Relaxed structures: Cmc21 Y3GaO6(110) on P42/mnm MgF2(101)

2 cells of Y3GaO6(110) on 3 of MgF2(101), with [001] along [10-1]; the film is strained by +1.8% and −2.7% in the plane and +0.8% along its normal. The learned potential PET-MAD placed the film on the substrate, for up to three pairs of terminations. DFT then relaxed up to 6 Å on each side of the interface, with the rest of the substrate held and the rest of the film rigid, and the same atoms of each slab alone.

The interface (96 F, 12 Ga, 48 Mg, 72 O and 36 Y atoms), relaxed in r2SCAN+rVV10:
264
Lattice="0 5.495 0 -13.759 0 0 0 0 56" pbc="T T F"
F -12.378 5.004 7.55
F -7.792 5.004 7.55
F -3.205 5.004 7.55
F -12.851 2.258 7.552
F -8.264 2.258 7.552
F -3.678 2.258 7.552
Mg -13.629 0.723 8.339
Mg -9.043 0.723 8.339
Mg -4.457 0.723 8.339
Mg -11.597 3.471 8.338
Mg -7.01 3.471 8.338
Mg -2.424 3.471 8.338
F -10.572 1.837 9.005
F -5.986 1.837 9.005
F -1.399 1.837 9.005
F -10.069 4.585 9.006
F -5.483 4.585 9.006
F -0.896 4.585 9.006
F -12.857 0.598 10.129
F -8.271 0.598 10.129
F -3.684 0.598 10.129
F -12.369 3.345 10.129
F -7.782 3.345 10.129
F -3.196 3.345 10.129
Mg -11.445 1.75 10.839
Mg -6.859 1.75 10.839
Mg -2.273 1.75 10.839
Mg -9.193 4.497 10.839
Mg -4.607 4.497 10.839
Mg -0.021 4.497 10.839
F -10.568 0.156 11.604
F -5.982 0.156 11.604
F -1.395 0.156 11.604
F -10.07 2.903 11.604
F -5.484 2.903 11.604
F -0.897 2.903 11.604
F -12.371 1.682 12.614
F -7.784 1.682 12.614
F -3.198 1.682 12.614
F -12.854 4.429 12.614
F -8.268 4.429 12.614
F -3.681 4.429 12.614
Mg -11.466 0.093 13.379
Mg -6.88 0.093 13.379
Mg -2.293 0.093 13.379
Mg -9.173 2.84 13.379
Mg -4.586 2.84 13.379
Mg 0 2.84 13.379
F -10.078 1.252 14.144
F -5.491 1.252 14.144
F -0.905 1.252 14.144
F -10.561 3.999 14.144
F -5.975 3.999 14.144
F -1.388 3.999 14.144
F -12.371 0.015 15.14
F -7.784 0.015 15.14
F -3.198 0.015 15.14
F -12.854 2.762 15.14
F -8.268 2.762 15.14
F -3.681 2.762 15.14
Mg -9.173 1.173 15.905
Mg -4.586 1.173 15.905
Mg 0 1.173 15.905
Mg -11.466 3.921 15.905
Mg -6.88 3.921 15.905
Mg -2.293 3.921 15.905
F -10.561 2.332 16.67
F -5.975 2.332 16.67
F -1.388 2.332 16.67
F -10.078 5.08 16.67
F -5.491 5.08 16.67
F -0.905 5.08 16.67
F -12.854 1.095 17.666
F -8.268 1.095 17.666
F -3.681 1.095 17.666
F -12.371 3.842 17.666
F -7.784 3.842 17.666
F -3.198 3.842 17.666
Mg -11.466 2.254 18.431
Mg -6.88 2.254 18.431
Mg -2.293 2.254 18.431
Mg -9.173 5.001 18.431
Mg -4.586 5.001 18.431
Mg 0 5.001 18.431
F -10.561 0.665 19.196
F -5.975 0.665 19.196
F -1.388 0.665 19.196
F -10.078 3.413 19.196
F -5.491 3.413 19.196
F -0.905 3.413 19.196
F -12.371 2.175 20.193
F -7.784 2.175 20.193
F -3.198 2.175 20.193
F -12.854 4.923 20.193
F -8.268 4.923 20.193
F -3.681 4.923 20.193
Mg -11.466 0.587 20.957
Mg -6.88 0.587 20.957
Mg -2.293 0.587 20.957
Mg -9.173 3.334 20.957
Mg -4.586 3.334 20.957
Mg 0 3.334 20.957
F -10.039 1.73 21.749
F -0.895 1.741 21.679
F -10.542 4.503 21.702
F -1.426 4.459 21.687
F -5.505 1.749 21.765
F -6.006 4.47 21.751
F -12.346 0.549 22.702
F -3.214 0.509 22.736
F -12.84 3.278 22.696
F -7.756 0.507 22.799
F -8.273 3.268 22.776
F -3.738 3.274 22.756
Mg -0.022 1.698 23.435
Mg -11.44 4.456 23.428
Mg -2.291 4.365 23.474
Mg -9.113 1.674 23.563
Mg -4.58 1.69 23.561
Mg -6.895 4.376 23.58
F -0.898 0.074 24.067
F -5.478 0.04 24.238
F -1.427 2.769 24.212
F -10.535 2.855 24.204
F -10.042 0.093 24.273
F -6.029 2.787 24.409
F -12.392 4.412 25.114
F -12.877 1.591 25.193
F -3.065 4.324 25.288
F -3.655 1.55 25.367
F -8.302 1.579 25.543
F -7.775 4.346 25.524
Mg -11.553 2.808 25.849
Mg -0.119 5.465 25.815
Mg -4.542 5.328 25.896
Mg -9.346 5.447 26.11
Mg -2.171 2.736 26.242
Mg -6.824 2.732 26.36
F -0.718 3.907 26.562
F -1.273 1.103 26.734
F -10.756 1.259 26.781
F -5.116 3.746 26.801
F -10.446 4.05 26.756
F -5.729 0.985 26.876
O -2.721 2.701 28.242
O -6.841 2.845 28.412
Y -4.715 2.063 28.647
O -13.365 2.618 28.569
Y -11.42 1.834 28.925
Ga -1.252 1.919 29.081
O -9.645 2.945 29.05
Ga -8.141 2.032 29.45
O -8.329 0.226 29.523
O -1.403 0.163 29.59
O -4.695 0.405 30.031
Y -6.524 4.583 30.149
O -11.549 0.206 30.246
Y -13.405 4.391 30.19
O -4.801 3.17 30.493
O -11.755 3.03 30.746
O -1.263 2.911 30.786
Y -9.883 4.281 30.849
Y -2.978 4.449 30.753
O -7.83 2.974 31.073
O -13.639 0.15 32.1
O -6.692 0.214 32.084
Y -4.788 1.642 32.175
Y -11.645 1.509 32.3
O -9.778 0.307 32.531
O -2.981 0.354 32.456
Y -1.394 1.826 32.804
O -10.031 3.054 32.824
O -3.174 3.124 32.751
Y -8.243 1.812 32.969
O -13.191 2.885 33.478
O -6.25 2.91 33.516
Ga -13.386 4.709 33.682
Ga -6.481 4.73 33.662
O -11.938 0.235 34.277
O -5.058 0.235 34.277
Y -10.025 4.569 34.398
Y -3.146 4.569 34.398
O -7.811 0.009 34.729
O -0.931 0.009 34.729
O -8.401 2.743 35.276
O -1.522 2.743 35.276
Y -13.059 1.825 35.616
Y -6.18 1.825 35.616
O -11.159 3.015 35.745
O -4.28 3.015 35.745
Ga -9.722 1.988 36.358
Ga -2.842 1.988 36.358
O -9.91 0.167 36.513
O -3.031 0.167 36.513
Y -7.949 4.569 37.08
Y -1.069 4.569 37.08
O -13.023 0.338 37.236
O -6.143 0.338 37.236
O -13.296 3.066 37.49
O -6.417 3.066 37.49
Y -11.43 4.32 37.792
Y -4.55 4.32 37.792
O -9.478 2.951 37.942
O -2.599 2.951 37.942
O -8.276 0.201 39.025
O -1.397 0.201 39.025
Y -13.184 1.57 39.177
Y -6.304 1.57 39.177
O -11.326 0.319 39.48
O -4.446 0.319 39.48
O -11.594 3.078 39.734
O -4.715 3.078 39.734
Y -9.787 1.814 39.892
Y -2.907 1.814 39.892
O -7.796 2.904 40.455
O -0.917 2.904 40.455
Ga -8.025 4.725 40.607
Ga -1.145 4.725 40.607
O -13.469 0.235 41.23
O -6.59 0.235 41.23
Y -11.557 4.569 41.351
Y -4.677 4.569 41.351
O -9.342 0.009 41.682
O -2.463 0.009 41.682
O -9.932 2.743 42.229
O -3.053 2.743 42.229
Y -7.711 1.825 42.569
Y -0.832 1.825 42.569
O -12.691 3.015 42.698
O -5.811 3.015 42.698
Ga -11.254 1.988 43.311
Ga -4.374 1.988 43.311
O -11.457 0.169 43.468
O -4.577 0.169 43.468
Y -9.477 4.587 44.083
Y -2.598 4.587 44.083
O -7.684 0.35 44.173
O -0.805 0.35 44.173
O -7.928 3.076 44.493
O -1.049 3.076 44.493
Y -12.974 4.334 44.708
Y -6.094 4.334 44.708
O -11.036 2.974 44.866
O -4.156 2.974 44.866
O -9.748 0.264 45.998
O -2.868 0.264 45.998
Y -7.867 1.621 46.218
Y -0.987 1.621 46.218
O -12.882 0.357 46.33
O -6.002 0.357 46.33
Y -11.199 1.795 46.792
Y -4.32 1.795 46.792
O -13.062 3.067 46.886
O -6.183 3.067 46.886
O -9.45 3.031 47.386
O -2.571 3.031 47.386
Ga -9.587 4.825 47.687
Ga -2.708 4.825 47.687
O -8.064 0.217 48.202
O -1.185 0.217 48.202
Y -13.07 4.754 48.156
Y -6.191 4.754 48.156
O -11.102 0.067 48.457
O -4.222 0.067 48.457

The strained slab of Cmc21 Y3GaO6(110) alone (12 Ga, 72 O and 36 Y atoms), relaxed in r2SCAN+rVV10:
120
Lattice="0 5.495 0 -13.759 0 0 0 0 33.6" pbc="T T F"
O -13.514 2.792 6.836
O -6.634 2.792 6.836
Y -11.546 1.976 7.13
Y -4.666 1.976 7.13
O -9.67 2.932 7.086
O -2.79 2.931 7.086
Ga -8.148 2.046 7.608
Ga -1.269 2.046 7.608
O -8.287 0.251 7.908
O -1.408 0.25 7.909
O -11.555 0.29 8.4
O -4.675 0.291 8.401
Y -13.412 4.51 8.505
Y -6.533 4.51 8.505
O -11.729 3.077 8.952
O -4.849 3.077 8.952
Y -9.865 4.339 9.07
Y -2.985 4.34 9.07
O -7.984 2.981 9.294
O -1.105 2.981 9.294
O -13.578 0.196 10.421
O -6.698 0.196 10.421
Y -11.64 1.562 10.575
Y -4.761 1.562 10.575
O -9.809 0.309 10.793
O -2.929 0.309 10.793
O -10.048 3.075 11.11
O -3.169 3.075 11.11
Y -8.256 1.813 11.211
Y -1.377 1.813 11.211
O -13.151 2.893 11.816
O -6.271 2.893 11.816
Ga -13.362 4.713 11.991
Ga -6.483 4.713 11.991
O -11.927 0.231 12.59
O -5.048 0.231 12.59
Y -10.014 4.565 12.711
Y -3.135 4.565 12.711
O -7.8 0.005 13.042
O -0.921 0.005 13.042
O -8.39 2.739 13.589
O -1.511 2.739 13.589
Y -13.049 1.821 13.929
Y -6.169 1.821 13.929
O -11.149 3.011 14.058
O -4.269 3.011 14.058
Ga -9.711 1.984 14.671
Ga -2.832 1.984 14.671
O -9.899 0.163 14.826
O -3.02 0.163 14.826
Y -7.938 4.565 15.393
Y -1.058 4.565 15.393
O -13.012 0.334 15.549
O -6.133 0.334 15.549
O -13.285 3.062 15.803
O -6.406 3.062 15.803
Y -11.419 4.316 16.105
Y -4.54 4.316 16.105
O -9.467 2.947 16.255
O -2.588 2.947 16.255
O -8.265 0.197 17.338
O -1.386 0.197 17.338
Y -13.173 1.566 17.49
Y -6.294 1.566 17.49
O -11.315 0.315 17.793
O -4.435 0.315 17.793
O -11.584 3.074 18.048
O -4.704 3.074 18.048
Y -9.776 1.81 18.205
Y -2.897 1.81 18.205
O -7.785 2.9 18.768
O -0.906 2.9 18.768
Ga -8.014 4.721 18.921
Ga -1.134 4.721 18.921
O -13.458 0.231 19.543
O -6.579 0.231 19.543
Y -11.546 4.565 19.664
Y -4.667 4.565 19.664
O -9.332 0.005 19.995
O -2.452 0.005 19.995
O -9.922 2.739 20.543
O -3.042 2.739 20.543
Y -7.7 1.821 20.882
Y -0.821 1.821 20.882
O -12.68 3.011 21.011
O -5.8 3.011 21.011
Ga -11.243 1.984 21.624
Ga -4.363 1.984 21.624
O -11.446 0.165 21.781
O -4.566 0.165 21.781
Y -9.466 4.583 22.396
Y -2.587 4.583 22.396
O -7.673 0.346 22.486
O -0.794 0.346 22.486
O -7.917 3.072 22.806
O -1.038 3.072 22.806
Y -12.963 4.33 23.021
Y -6.083 4.33 23.021
O -11.025 2.97 23.179
O -4.145 2.97 23.179
O -9.737 0.261 24.311
O -2.858 0.261 24.311
Y -7.856 1.617 24.532
Y -0.977 1.617 24.532
O -12.871 0.353 24.643
O -5.991 0.353 24.643
Y -11.189 1.791 25.105
Y -4.309 1.791 25.105
O -13.052 3.063 25.2
O -6.172 3.063 25.2
O -9.439 3.027 25.7
O -2.56 3.027 25.7
Ga -9.576 4.821 26
Ga -2.697 4.821 26
O -8.053 0.213 26.515
O -1.174 0.213 26.515
Y -13.059 4.75 26.469
Y -6.18 4.75 26.469
O -11.091 0.063 26.77
O -4.211 0.063 26.77
